Relaxed structures: Fm-3m ThP(100) on F-43m BN(100)

4 cells of ThP(100) on 10 of BN(100), with [01-1] along [02-1]; the film is strained by −2.5% and −2.5% in the plane and +0.6% along its normal. The learned potential PET-MAD placed the film on the substrate, for up to three pairs of terminations. DFT then relaxed up to 6 Å on each side of the interface, with the rest of the substrate held and the rest of the film rigid, and the same atoms of each slab alone.

The interface (80 B, 80 N, 16 P and 16 Th atoms), relaxed in r2SCAN+rVV10:
192
Lattice="-2.5531 7.6592 0 -7.6592 -2.5531 0 0 0 40.32" pbc="T T F"
N -5.109 -1.272 7.301
N -7.662 1.281 7.301
N -2.555 1.281 7.301
N -5.109 3.834 7.301
N -2.556 6.387 7.301
B -6.102 -1.276 8.254
B -4.116 -1.275 8.255
B -8.655 1.277 8.254
B -6.669 1.278 8.255
B -3.549 1.277 8.254
B -1.563 1.278 8.255
B -9.222 3.831 8.255
B -6.102 3.83 8.254
B -4.116 3.831 8.255
B -3.549 6.383 8.254
N -6.384 0 9.08
N -3.83 0 9.08
N -1.278 0 9.08
N -8.937 2.553 9.08
N -6.383 2.553 9.08
N -3.831 2.553 9.08
N -1.277 2.553 9.08
N -8.936 5.106 9.08
N -6.384 5.106 9.08
N -3.83 5.106 9.08
B -7.659 -2.532 10.004
B -7.659 -0.02 10.004
B -5.106 0.021 10.004
B -2.553 -0.02 10.004
B -5.106 2.533 10.004
B -7.659 2.574 10.004
B -2.553 2.574 10.004
B -7.659 5.086 10.004
B -5.106 5.127 10.004
B -2.553 5.086 10.004
N -7.66 -1.277 10.894
N -5.107 -1.276 10.885
N -7.66 1.277 10.885
N -5.107 1.276 10.894
N -2.554 1.277 10.885
N -7.66 3.829 10.894
N -5.107 3.83 10.885
N -2.554 3.829 10.894
N -5.107 6.383 10.894
N -2.554 6.383 10.885
B -6.383 -1.276 11.794
B -3.83 -1.276 11.794
B -6.383 1.276 11.794
B -3.83 1.276 11.794
B -1.276 1.277 11.794
B -8.936 3.83 11.794
B -6.383 3.83 11.794
B -3.83 3.83 11.794
B -1.276 3.83 11.794
B -3.83 6.383 11.794
N -6.383 0 12.697
N -3.83 0 12.697
N -1.276 0 12.697
N -8.936 2.553 12.697
N -6.383 2.553 12.697
N -3.83 2.553 12.697
N -1.276 2.553 12.697
N -8.936 5.106 12.697
N -6.383 5.106 12.697
N -3.83 5.106 12.697
B -7.659 0 13.599
B -5.106 0 13.599
B -2.553 0 13.599
B 0 0 13.599
B -7.659 2.553 13.599
B -5.106 2.553 13.599
B -2.553 2.553 13.599
B -7.659 5.106 13.599
B -5.106 5.106 13.599
B -2.553 5.106 13.599
N -7.659 -1.276 14.502
N -5.106 -1.276 14.502
N -7.659 1.276 14.502
N -5.106 1.277 14.502
N -2.553 1.276 14.502
N -7.659 3.83 14.502
N -5.106 3.83 14.502
N -2.553 3.83 14.502
N -5.106 6.383 14.502
N -2.553 6.383 14.502
B -6.383 -1.276 15.405
B -3.83 -1.276 15.405
B -6.383 1.276 15.405
B -3.83 1.276 15.405
B -1.276 1.277 15.405
B -8.936 3.83 15.405
B -6.383 3.83 15.405
B -3.83 3.83 15.405
B -1.276 3.83 15.405
B -3.83 6.383 15.405
N -6.383 0 16.307
N -3.83 0 16.307
N -1.276 0 16.307
N -8.936 2.553 16.307
N -6.383 2.553 16.307
N -3.83 2.553 16.307
N -1.276 2.553 16.307
N -8.936 5.106 16.307
N -6.383 5.106 16.307
N -3.83 5.106 16.307
B -7.659 0 17.21
B -5.106 0 17.21
B -2.553 0 17.21
B 0 0 17.21
B -7.659 2.553 17.21
B -5.106 2.553 17.21
B -2.553 2.553 17.21
B -7.659 5.106 17.21
B -5.106 5.106 17.21
B -2.553 5.106 17.21
N -7.666 -1.272 18.139
N -5.114 -1.27 18.116
N -7.643 1.273 18.116
N -5.091 1.281 18.142
N -2.555 1.276 18.123
N -7.664 3.827 18.085
N -5.106 3.825 18.093
N -2.537 3.83 18.092
N -5.126 6.378 18.109
N -2.561 6.384 18.099
B -6.373 -1.264 19.041
B -8.908 1.291 19.004
B -6.379 1.299 19.046
B -3.792 1.316 19.047
B -1.306 1.276 19.049
B -8.943 3.821 18.978
B -6.391 3.806 18.979
B -3.815 3.845 18.975
B -6.415 6.351 19.014
B -3.844 6.353 18.992
N -1.322 -0.051 19.929
N -8.912 2.573 19.875
N -6.381 2.574 19.93
N -3.792 2.622 19.933
N -1.274 2.56 19.942
N -8.95 5.112 19.911
N -6.42 5.064 19.884
N -3.829 5.085 19.863
N -6.358 0.003 19.997
N -3.825 -0.018 19.994
B -2.519 2.973 20.733
B -7.7 4.795 20.67
B -2.554 -0.413 20.76
B -0.047 -0.002 20.802
B -5.087 0.363 20.765
B -7.659 2.651 20.817
B -5.101 4.933 20.785
B -2.543 5.126 20.755
B -7.659 -0.078 20.883
B -5.085 2.718 20.862
N -7.815 -1.396 21.734
N -4.992 1.405 21.723
N -2.428 3.973 21.749
N -5.141 6.175 21.707
N -7.729 3.873 21.752
Th -2.261 6.256 23.232
Th -0.945 2.518 23.414
Th -6.066 4.956 23.474
Th -4.811 1.22 23.986
P -5.993 -1.394 24.239
P -2.21 -0.013 24.299
P -7.419 2.44 24.35
P -3.575 3.794 24.383
Th -6.071 -1.372 27.108
Th -2.221 -0.08 27.122
P -4.795 1.195 27.089
P -0.958 2.473 27.111
P -6.074 5.029 27.103
P -2.239 6.311 27.131
Th -7.367 2.478 27.163
Th -3.511 3.769 27.181
P -6.073 -1.354 30.102
P -2.243 -0.078 30.102
Th -4.795 1.199 30.091
P -7.349 2.475 30.102
Th -0.966 2.475 30.091
P -3.52 3.752 30.102
Th -6.072 5.028 30.091
Th -2.242 6.305 30.091
Th -6.069 -1.359 32.905
Th -2.239 -0.083 32.905
Th -7.345 2.47 32.905
Th -3.515 3.747 32.905
P -4.791 1.195 33.116
P -0.962 2.471 33.116
P -6.068 5.025 33.116
P -2.238 6.301 33.116

The strained slab of Fm-3m ThP(100) alone (16 P and 16 Th atoms), relaxed in r2SCAN+rVV10:
32
Lattice="-2.5531 7.6592 0 -7.6592 -2.5531 0 0 0 22.4" pbc="T T F"
P -6.152 -1.453 6.688
P -2.323 -0.177 6.687
P -7.429 2.376 6.688
P -3.599 3.653 6.688
Th -4.876 1.1 6.95
Th -1.047 2.377 6.95
Th -6.153 4.93 6.95
Th -2.323 6.206 6.95
P -4.879 1.102 9.739
P -1.049 2.379 9.74
P -6.155 4.932 9.74
P -2.326 6.208 9.739
Th -6.155 -1.451 9.767
Th -2.326 -0.174 9.767
Th -7.432 2.379 9.767
Th -3.602 3.655 9.767
P -6.157 -1.45 12.666
P -2.328 -0.174 12.666
Th -4.88 1.103 12.655
P -7.434 2.38 12.666
Th -1.05 2.379 12.655
P -3.604 3.656 12.666
Th -6.157 4.933 12.655
Th -2.327 6.209 12.655
Th -6.153 -1.455 15.47
Th -2.324 -0.178 15.47
Th -7.43 2.375 15.47
Th -3.6 3.651 15.47
P -4.876 1.099 15.681
P -1.046 2.376 15.681
P -6.152 4.929 15.681
P -2.323 6.205 15.681
